Relaxed structures: P4/nmm ZrSiS(001) on Fm-3m Cu(110)

5 cells of ZrSiS(001) on 7 of Cu(110), with [100] along [001]; the film is strained by +0.7% and −0.3% in the plane and +0.1% along its normal. The learned potential PET-MAD placed the film on the substrate, for up to three pairs of terminations. DFT then relaxed up to 6 Å on each side of the interface, with the rest of the substrate held and the rest of the film rigid, and the same atoms of each slab alone.

The interface (70 Cu, 20 S, 20 Si and 20 Zr atoms), relaxed in r2SCAN+rVV10:
130
Lattice="0 3.5694 0 -17.6675 0 0 0 0 40.96" pbc="T T F"
Cu -16.402 1.783 6.774
Cu -13.878 1.783 6.774
Cu -11.354 1.783 6.774
Cu -8.83 1.783 6.774
Cu -6.306 1.783 6.774
Cu -3.782 1.783 6.774
Cu -1.258 1.783 6.774
Cu -17.663 3.568 7.909
Cu -15.14 3.568 7.909
Cu -12.616 3.568 7.909
Cu -10.092 3.568 7.909
Cu -7.568 3.568 7.909
Cu -5.044 3.568 7.909
Cu -2.52 3.568 7.909
Cu -16.401 1.785 9.206
Cu -13.877 1.785 9.206
Cu -11.353 1.785 9.206
Cu -8.829 1.785 9.206
Cu -6.305 1.785 9.206
Cu -3.781 1.785 9.206
Cu -1.257 1.785 9.206
Cu -15.142 0 10.441
Cu -12.618 0 10.441
Cu -10.094 0 10.441
Cu -7.57 0 10.441
Cu -5.046 0 10.441
Cu -2.523 0 10.441
Cu 0.001 0 10.441
Cu -16.406 1.785 11.679
Cu -13.882 1.785 11.679
Cu -11.358 1.785 11.679
Cu -8.834 1.785 11.679
Cu -6.31 1.785 11.679
Cu -3.786 1.785 11.679
Cu -1.262 1.785 11.679
Cu -12.625 0.001 12.934
Cu -10.098 0.001 12.931
Cu -7.575 0.001 12.944
Cu -5.051 0.001 12.941
Cu -2.526 0.001 12.931
Cu 0 0.001 12.935
Cu -15.146 0.001 12.953
Cu -16.408 1.786 14.186
Cu -13.891 1.786 14.185
Cu -11.365 1.786 14.16
Cu -8.838 1.786 14.171
Cu -6.316 1.786 14.182
Cu -3.793 1.786 14.168
Cu -1.266 1.786 14.16
Cu -12.634 0.003 15.425
Cu -10.103 0.003 15.416
Cu -5.059 0.003 15.446
Cu -2.535 0.002 15.414
Cu -0.005 0.003 15.427
Cu -15.154 0.003 15.48
Cu -7.58 0.003 15.453
Cu -16.394 1.788 16.705
Cu -13.923 1.788 16.705
Cu -11.377 1.788 16.662
Cu -8.816 1.788 16.684
Cu -6.324 1.788 16.693
Cu -3.825 1.788 16.678
Cu -1.264 1.788 16.663
Cu -10.103 0.003 17.832
Cu -2.543 0.003 17.83
Cu -12.625 0.003 17.852
Cu -5.054 0.004 17.93
Cu -0.027 0.003 17.862
Cu -15.159 0.005 18.032
Cu -7.587 0.004 17.951
S -16.851 0.024 19.918
S -13.363 0.024 19.935
S -6.281 0.023 19.882
S -9.813 0.025 19.993
S -2.738 0.025 19.998
Zr -15.109 1.81 20.9
Zr -11.586 1.811 20.897
Zr -8.039 1.811 20.891
Zr -4.516 1.811 20.89
Zr -0.963 1.811 20.893
Si -15.11 0.026 23.037
Si -11.579 0.026 23.03
Si -8.04 0.026 23.03
Si -4.513 0.026 23.029
Si -0.972 0.026 23.028
Si -16.876 1.811 23.036
Si -13.344 1.811 23.038
Si -9.81 1.811 23.037
Si -6.277 1.811 23.029
Si -2.741 1.811 23.035
Zr -16.877 0.026 25.217
Zr -13.343 0.026 25.217
Zr -9.81 0.026 25.217
Zr -6.276 0.026 25.217
Zr -2.743 0.026 25.217
S -15.11 1.811 26.1
S -11.576 1.811 26.1
S -8.043 1.811 26.1
S -4.509 1.811 26.1
S -0.976 1.811 26.1
S -16.876 0.025 28.088
S -13.343 0.025 28.088
S -9.809 0.025 28.088
S -6.276 0.025 28.088
S -2.742 0.025 28.088
Zr -15.109 1.81 28.971
Zr -11.576 1.81 28.971
Zr -8.042 1.81 28.971
Zr -4.509 1.81 28.971
Zr -0.975 1.81 28.971
Si -15.113 0.025 31.127
Si -11.579 0.025 31.127
Si -8.045 0.025 31.127
Si -4.512 0.025 31.127
Si -0.978 0.025 31.127
Si -16.877 1.812 31.133
Si -13.344 1.812 31.133
Si -9.81 1.812 31.133
Si -6.277 1.812 31.133
Si -2.743 1.812 31.133
Zr -16.876 0.028 33.289
Zr -13.343 0.028 33.289
Zr -9.809 0.028 33.289
Zr -6.276 0.028 33.289
Zr -2.742 0.028 33.289
S -15.109 1.813 34.24
S -11.576 1.813 34.24
S -8.042 1.813 34.24
S -4.509 1.813 34.24
S -0.975 1.813 34.24

The strained slab of P4/nmm ZrSiS(001) alone (20 S, 20 Si and 20 Zr atoms), relaxed in r2SCAN+rVV10:
60
Lattice="0 3.5694 0 -17.6675 0 0 0 0 28" pbc="T T F"
S -16.875 0.031 6.813
S -13.342 0.031 6.813
S -9.809 0.031 6.813
S -6.275 0.032 6.813
S -2.741 0.031 6.813
Zr -15.109 1.816 7.784
Zr -11.575 1.816 7.784
Zr -8.042 1.816 7.784
Zr -4.508 1.816 7.784
Zr -0.975 1.816 7.784
Si -15.109 0.031 9.945
Si -11.575 0.031 9.945
Si -8.042 0.031 9.945
Si -4.508 0.031 9.945
Si -0.975 0.031 9.945
Si -16.876 1.816 9.95
Si -13.342 1.816 9.95
Si -9.809 1.816 9.95
Si -6.275 1.816 9.95
Si -2.741 1.816 9.95
Zr -16.875 0.031 12.128
Zr -13.342 0.031 12.128
Zr -9.809 0.031 12.128
Zr -6.275 0.031 12.128
Zr -2.741 0.031 12.128
S -15.109 1.816 13.011
S -11.575 1.816 13.011
S -8.042 1.816 13.011
S -4.508 1.816 13.011
S -0.975 1.816 13.011
S -16.875 0.03 14.999
S -13.341 0.03 14.999
S -9.808 0.03 14.999
S -6.274 0.03 14.999
S -2.741 0.03 14.999
Zr -15.108 1.815 15.882
Zr -11.575 1.815 15.882
Zr -8.041 1.815 15.882
Zr -4.508 1.815 15.882
Zr -0.974 1.815 15.882
Si -15.111 0.029 18.038
Si -11.578 0.029 18.038
Si -8.044 0.029 18.038
Si -4.511 0.029 18.038
Si -0.977 0.029 18.038
Si -16.876 1.817 18.044
Si -13.342 1.817 18.044
Si -9.809 1.817 18.044
Si -6.275 1.817 18.044
Si -2.742 1.817 18.044
Zr -16.875 0.033 20.2
Zr -13.341 0.033 20.2
Zr -9.808 0.033 20.2
Zr -6.274 0.033 20.2
Zr -2.741 0.033 20.2
S -15.108 1.818 21.151
S -11.575 1.818 21.151
S -8.041 1.818 21.151
S -4.508 1.818 21.151
S -0.974 1.818 21.151
